Relaxed structures: P63/mmc PtSb(10-11) on Fm-3m Li2Te(111)

4 cells of PtSb(10-11) on 6 of Li2Te(111), with [01-1-1] along [10-1]; the film is strained by +1.1% and −1.5% in the plane and +0.3% along its normal. The learned potential PET-MAD placed the film on the substrate, for up to three pairs of terminations. DFT then relaxed up to 6 Å on each side of the interface, with the rest of the substrate held and the rest of the film rigid, and the same atoms of each slab alone.

The interface (60 Li, 32 Pt, 32 Sb and 30 Te atoms), relaxed in r2SCAN+rVV10:
154
Lattice="-9.1698 0 0 2.2925 -11.9119 0 0 0 43.2" pbc="T T F"
Li -4.578 -10.585 7.299
Li 0.007 -10.585 7.299
Li -6.871 -6.615 7.299
Li -2.286 -6.615 7.299
Li -4.578 -2.644 7.299
Li 0.007 -2.644 7.299
Te -6.872 -9.263 7.966
Te -2.287 -9.263 7.966
Te -4.58 -5.293 7.966
Te 0.005 -5.293 7.966
Te -6.872 -1.322 7.966
Te -2.288 -1.322 7.966
Li -6.87 -11.907 8.932
Li -2.285 -11.907 8.932
Li -4.577 -7.937 8.932
Li 0.007 -7.937 8.932
Li -6.87 -3.966 8.932
Li -2.285 -3.966 8.932
Li -6.878 -9.266 10.778
Li -2.293 -9.266 10.778
Li -4.586 -5.295 10.778
Li -0.001 -5.295 10.778
Li -6.878 -1.324 10.778
Li -2.293 -1.324 10.778
Te -4.585 -7.941 11.716
Te 0 -7.941 11.716
Te -6.877 -3.971 11.716
Te -2.292 -3.971 11.716
Te -4.585 0 11.716
Te 0 0 11.716
Li -4.585 -10.588 12.652
Li 0 -10.588 12.652
Li -6.877 -6.618 12.652
Li -2.292 -6.618 12.652
Li -4.585 -2.647 12.652
Li 0 -2.647 12.652
Li -4.585 -7.941 14.523
Li 0 -7.941 14.523
Li -6.877 -3.971 14.523
Li -2.292 -3.971 14.523
Li -4.585 0 14.523
Li 0 0 14.523
Te -4.585 -10.588 15.459
Te 0 -10.588 15.459
Te -6.877 -6.618 15.459
Te -2.292 -6.618 15.459
Te -4.585 -2.647 15.459
Te 0 -2.647 15.459
Li -6.877 -9.265 16.395
Li -2.292 -9.265 16.395
Li -4.585 -5.294 16.395
Li 0 -5.294 16.395
Li -6.877 -1.323 16.395
Li -2.292 -1.323 16.395
Li -4.585 -10.588 18.267
Li 0 -10.588 18.267
Li -6.877 -6.618 18.267
Li -2.292 -6.618 18.267
Li -4.585 -2.647 18.267
Li 0 -2.647 18.267
Te -4.599 -5.294 19.13
Te -0.008 -5.304 19.141
Te -6.876 -9.291 19.201
Te -2.287 -9.258 19.193
Te -6.853 -1.298 19.247
Te -2.295 -1.311 19.232
Li -4.583 -7.929 19.98
Li -6.905 -3.981 19.972
Li 0.01 -7.942 20.131
Li -2.304 -3.97 20.077
Li -2.245 -11.855 20.153
Li -0.018 -0.04 20.166
Li -0.066 -5.357 21.915
Li -4.573 -5.322 21.896
Li -6.91 -9.254 21.988
Li -2.215 -9.237 22.042
Li -6.797 -1.295 22.091
Li -2.232 -1.38 22.187
Te -6.875 -4.002 22.737
Te -4.589 -7.942 22.768
Te -2.366 -4.059 22.791
Te 0.022 -7.92 22.925
Te -2.18 -11.843 23.069
Te -9.063 -0.059 23.056
Li -0.05 -2.994 23.735
Li -6.893 -6.607 23.886
Li 0.31 -10.45 23.97
Li -2.308 -6.555 24
Li -4.702 -2.776 24.008
Li -4.541 -10.41 24.051
Pt -1.135 -1.154 25.249
Pt -1.915 -10.324 25.334
Pt -4.622 -7.351 25.386
Pt -7.387 -4.272 25.375
Sb -0.069 -5.853 26.365
Sb -2.862 -2.829 26.388
Sb -6.478 -8.882 26.469
Sb -5.917 -0.007 26.534
Pt -0.04 -8.667 26.69
Pt -2.788 -5.66 26.673
Pt -5.599 -2.674 26.724
Pt -6.325 -11.564 26.81
Sb -8.504 -2.403 26.829
Sb 0.062 -11.338 26.909
Sb -2.731 -8.372 26.902
Sb -5.524 -5.388 26.872
Pt -7.483 -7.033 28.192
Pt -1.14 -4.028 28.181
Pt -4 -1.038 28.235
Pt -4.593 -10.004 28.256
Sb -0.09 -8.688 29.419
Sb -2.923 -5.699 29.42
Sb -5.782 -2.737 29.434
Sb -6.385 -11.679 29.466
Pt -2.837 -8.394 29.637
Pt -5.689 -5.438 29.62
Pt -8.539 -2.462 29.645
Pt 0.033 -11.38 29.686
Sb -5.636 -8.153 29.947
Sb 0.674 -5.187 29.918
Sb -2.169 -2.209 29.946
Sb -2.75 -11.13 29.969
Pt 1.749 -9.877 31.194
Pt -1.117 -6.899 31.194
Pt -3.983 -3.921 31.194
Pt -6.848 -0.943 31.194
Sb -0.059 -11.53 32.492
Sb -2.925 -8.552 32.492
Sb -5.79 -5.574 32.492
Sb -8.656 -2.596 32.492
Pt -2.841 -11.28 32.742
Pt -5.706 -8.302 32.742
Pt 0.598 -5.324 32.742
Pt -2.268 -2.346 32.742
Sb -5.604 -11.024 32.915
Sb 0.701 -8.046 32.915
Sb -2.165 -5.068 32.915
Sb -5.03 -2.09 32.915
Pt -1.096 -9.695 34.236
Pt -3.962 -6.717 34.236
Pt -6.827 -3.739 34.236
Pt -0.523 -0.761 34.236
Sb -2.943 -11.311 35.519
Pt -5.58 -10.97 35.508
Sb -5.809 -8.333 35.519
Pt 0.724 -7.992 35.508
Sb 0.495 -5.355 35.519
Pt -2.141 -5.014 35.508
Sb -2.37 -2.377 35.519
Pt -5.007 -2.036 35.508
Sb 0.868 -10.705 35.975
Sb -1.998 -7.727 35.975
Sb -4.864 -4.749 35.975
Sb -7.729 -1.771 35.975

The strained slab of P63/mmc PtSb(10-11) alone (32 Pt and 32 Sb atoms), relaxed in r2SCAN+rVV10:
64
Lattice="-9.1698 0 0 2.2925 -11.9119 0 0 0 24" pbc="T T F"
Pt -1.851 -10.286 6.797
Pt -4.716 -7.308 6.796
Pt -7.582 -4.33 6.796
Pt -1.278 -1.352 6.797
Sb -3.714 -11.874 7.446
Sb -6.579 -8.896 7.446
Sb -0.275 -5.918 7.446
Sb -3.141 -2.94 7.446
Pt -6.349 -11.509 7.929
Pt -0.044 -8.531 7.929
Pt -2.91 -5.553 7.929
Pt -5.776 -2.575 7.929
Sb 0.109 -11.265 8.11
Sb -2.757 -8.287 8.11
Sb -5.622 -5.309 8.11
Sb -8.488 -2.331 8.11
Pt -4.562 -10.001 9.393
Pt -7.427 -7.023 9.394
Pt -1.123 -4.046 9.394
Pt -3.988 -1.068 9.394
Sb -6.381 -11.615 10.624
Sb -0.077 -8.637 10.624
Sb -2.942 -5.659 10.624
Sb -5.808 -2.681 10.624
Pt 0.026 -11.349 10.855
Pt -2.839 -8.371 10.855
Pt -5.705 -5.393 10.855
Pt -8.57 -2.415 10.855
Sb -2.742 -11.118 11.101
Sb -5.607 -8.14 11.101
Sb 0.697 -5.162 11.101
Sb -2.169 -2.184 11.101
Pt 1.734 -9.818 12.371
Pt -1.132 -6.84 12.371
Pt -3.997 -3.862 12.371
Pt -6.863 -0.884 12.371
Sb -0.074 -11.471 13.669
Sb -2.939 -8.493 13.669
Sb -5.805 -5.515 13.669
Sb -8.671 -2.537 13.669
Pt -2.856 -11.222 13.92
Pt -5.721 -8.243 13.92
Pt 0.583 -5.266 13.92
Pt -2.283 -2.288 13.92
Sb -5.618 -10.965 14.092
Sb 0.686 -7.987 14.092
Sb -2.18 -5.009 14.092
Sb -5.045 -2.031 14.092
Pt -1.111 -9.636 15.414
Pt -3.977 -6.658 15.414
Pt -6.842 -3.68 15.414
Pt -0.538 -0.703 15.414
Sb -2.958 -11.252 16.697
Pt -5.595 -10.911 16.685
Sb -5.824 -8.274 16.697
Pt 0.709 -7.933 16.685
Sb 0.481 -5.296 16.697
Pt -2.156 -4.955 16.685
Sb -2.385 -2.318 16.697
Pt -5.022 -1.978 16.685
Sb 0.853 -10.646 17.153
Sb -2.013 -7.668 17.153
Sb -4.878 -4.69 17.153
Sb -7.744 -1.712 17.153

The interface (60 Li, 32 Pt, 32 Sb and 30 Te atoms), relaxed in r2SCAN+rVV10:
154
Lattice="-9.1698 0 0 2.2925 -11.9119 0 0 0 43.2" pbc="T T F"
Li -4.578 -10.585 7.081
Li 0.007 -10.585 7.081
Li -6.871 -6.615 7.081
Li -2.286 -6.615 7.081
Li -4.578 -2.644 7.081
Li 0.007 -2.644 7.081
Te -6.872 -9.263 7.748
Te -2.287 -9.263 7.748
Te -4.58 -5.293 7.748
Te 0.005 -5.293 7.748
Te -6.872 -1.322 7.748
Te -2.288 -1.322 7.748
Li -6.87 -11.907 8.714
Li -2.285 -11.907 8.714
Li -4.577 -7.937 8.714
Li 0.007 -7.937 8.714
Li -6.87 -3.966 8.714
Li -2.285 -3.966 8.714
Li -6.878 -9.266 10.56
Li -2.293 -9.266 10.56
Li -4.586 -5.295 10.56
Li -0.001 -5.295 10.56
Li -6.878 -1.324 10.56
Li -2.293 -1.324 10.56
Te -4.585 -7.941 11.498
Te 0 -7.941 11.498
Te -6.877 -3.971 11.498
Te -2.292 -3.971 11.498
Te -4.585 0 11.498
Te 0 0 11.498
Li -4.585 -10.588 12.434
Li 0 -10.588 12.434
Li -6.877 -6.618 12.434
Li -2.292 -6.618 12.434
Li -4.585 -2.647 12.434
Li 0 -2.647 12.434
Li -4.585 -7.941 14.305
Li 0 -7.941 14.305
Li -6.877 -3.971 14.305
Li -2.292 -3.971 14.305
Li -4.585 0 14.305
Li 0 0 14.305
Te -4.585 -10.588 15.241
Te 0 -10.588 15.241
Te -6.877 -6.618 15.241
Te -2.292 -6.618 15.241
Te -4.585 -2.647 15.241
Te 0 -2.647 15.241
Li -6.877 -9.265 16.177
Li -2.292 -9.265 16.177
Li -4.585 -5.294 16.177
Li 0 -5.294 16.177
Li -6.877 -1.323 16.177
Li -2.292 -1.323 16.177
Li -4.585 -10.588 18.049
Li 0 -10.588 18.049
Li -6.877 -6.618 18.049
Li -2.292 -6.618 18.049
Li -4.585 -2.647 18.049
Li 0 -2.647 18.049
Te -6.888 -1.316 18.944
Te -2.288 -1.329 18.95
Te -2.291 -9.258 18.979
Te -6.872 -9.246 19.006
Te -4.587 -5.315 18.977
Te -0.009 -5.302 18.961
Li -4.585 -0.009 19.849
Li 2.281 -11.896 19.895
Li -4.567 -7.953 19.931
Li -0.007 -7.93 19.932
Li -6.886 -3.972 19.863
Li -2.303 -3.98 19.891
Li -6.909 -1.342 21.722
Li -2.283 -1.344 21.74
Li -6.923 -9.251 21.835
Li -2.249 -9.261 21.782
Li -4.581 -5.308 21.782
Li -0.045 -5.288 21.764
Te -6.907 -3.95 22.612
Te -4.574 -0.036 22.606
Te 2.255 -11.889 22.693
Te -2.325 -3.999 22.68
Te -0.025 -7.926 22.774
Te -4.534 -7.969 22.875
Li -4.588 -10.671 23.271
Li -6.912 -6.51 23.494
Li -4.622 -2.676 23.469
Li -0.024 -2.607 23.626
Li -0.048 -10.594 23.714
Li -2.267 -6.599 23.844
Sb -3.601 -10.935 25.906
Sb -6.614 -7.962 25.919
Sb -0.221 -4.963 25.861
Sb -3.007 -1.96 25.864
Pt -3.783 -8.139 26.111
Sb 1.75 -11.592 26.315
Pt -0.874 -11.166 26.305
Sb -1.147 -8.553 26.309
Sb -4.034 -5.508 26.317
Pt -6.654 -5.264 26.316
Sb -6.847 -2.615 26.264
Pt -0.3 -2.306 26.326
Pt -5.596 -9.9 27.538
Pt 0.634 -6.921 27.623
Pt -2.214 -3.938 27.603
Pt -5.028 -0.97 27.604
Sb -3.817 -8.214 28.77
Sb -0.969 -11.215 28.932
Sb -6.735 -5.256 28.92
Sb -0.426 -2.28 28.949
Pt -6.848 -2.546 29.047
Pt 1.771 -11.477 29.091
Pt -1.112 -8.525 29.094
Pt -3.985 -5.535 29.078
Sb -4.625 -11.733 29.3
Sb 1.687 -8.764 29.321
Sb -1.192 -5.777 29.335
Sb -4.051 -2.808 29.328
Pt -2.841 -10.056 30.595
Pt -5.663 -7.108 30.598
Pt 0.636 -4.085 30.645
Pt -2.24 -1.108 30.648
Sb 1.883 -11.353 31.889
Sb -0.983 -8.375 31.889
Sb -3.849 -5.397 31.889
Sb -6.714 -2.419 31.889
Pt -4.525 -11.605 32.135
Pt -7.39 -8.627 32.135
Pt -1.086 -5.649 32.135
Pt -3.952 -2.671 32.135
Sb -1.74 -11.847 32.364
Sb -4.605 -8.869 32.364
Sb -7.471 -5.891 32.364
Sb -1.167 -2.913 32.364
Pt 0.067 -10.219 33.645
Pt -2.799 -7.241 33.645
Pt -5.665 -4.263 33.645
Pt -8.53 -1.285 33.645
Sb -4.375 -11.479 34.852
Sb -7.241 -8.501 34.852
Sb -0.937 -5.523 34.852
Sb -3.802 -2.545 34.852
Pt -1.667 -11.752 35.096
Pt -4.532 -8.774 35.096
Pt -7.398 -5.796 35.096
Pt -1.093 -2.818 35.096
Sb -1.908 -9.143 35.571
Sb -4.773 -6.165 35.571
Sb -7.639 -3.187 35.571
Sb -1.335 -0.209 35.571
Pt -6.361 -10.516 36.162
Pt -0.057 -7.538 36.162
Pt -2.923 -4.56 36.162
Pt -5.788 -1.582 36.162

The strained slab of P63/mmc PtSb(10-11) alone (32 Pt and 32 Sb atoms), relaxed in r2SCAN+rVV10:
64
Lattice="-9.1698 0 0 2.2925 -11.9119 0 0 0 24" pbc="T T F"
Sb -3.623 -10.893 6.843
Sb -6.489 -7.915 6.843
Sb -0.184 -4.937 6.843
Sb -3.05 -1.959 6.843
Sb 1.707 -11.533 7.3
Pt -0.918 -11.181 7.336
Sb -1.158 -8.555 7.299
Pt -3.783 -8.203 7.336
Sb -4.023 -5.577 7.299
Pt -6.649 -5.225 7.335
Sb -6.889 -2.599 7.3
Pt -0.345 -2.247 7.335
Pt -5.642 -9.908 8.56
Pt 0.663 -6.93 8.56
Pt -2.203 -3.952 8.56
Pt -5.068 -0.974 8.56
Sb -0.992 -11.235 9.923
Sb -3.858 -8.257 9.923
Sb -6.723 -5.279 9.923
Sb -0.419 -2.301 9.923
Pt 1.758 -11.51 10.059
Pt -1.107 -8.532 10.059
Pt -3.973 -5.554 10.059
Pt -6.839 -2.576 10.059
Sb -4.625 -11.755 10.297
Sb 1.679 -8.777 10.297
Sb -1.187 -5.799 10.297
Sb -4.052 -2.821 10.297
Pt -2.81 -10.075 11.634
Pt -5.675 -7.097 11.634
Pt 0.629 -4.119 11.634
Pt -2.237 -1.141 11.634
Sb 1.887 -11.379 12.884
Sb -0.979 -8.401 12.884
Sb -3.844 -5.423 12.884
Sb -6.71 -2.445 12.884
Pt -4.521 -11.631 13.13
Pt -7.386 -8.653 13.13
Pt -1.082 -5.675 13.13
Pt -3.947 -2.697 13.13
Sb -1.736 -11.873 13.359
Sb -4.601 -8.895 13.359
Sb -7.467 -5.917 13.359
Sb -1.162 -2.939 13.359
Pt 0.071 -10.245 14.639
Pt -2.795 -7.267 14.639
Pt -5.66 -4.289 14.639
Pt -8.526 -1.311 14.639
Sb -4.371 -11.505 15.846
Sb -7.237 -8.527 15.846
Sb -0.932 -5.549 15.846
Sb -3.798 -2.571 15.846
Pt -1.662 -11.778 16.091
Pt -4.528 -8.8 16.091
Pt -7.394 -5.822 16.091
Pt -1.089 -2.845 16.091
Sb -1.903 -9.169 16.566
Sb -4.769 -6.191 16.566
Sb -7.635 -3.213 16.566
Sb -1.33 -0.235 16.566
Pt -6.357 -10.542 17.157
Pt -0.053 -7.564 17.157
Pt -2.918 -4.586 17.157
Pt -5.784 -1.608 17.157
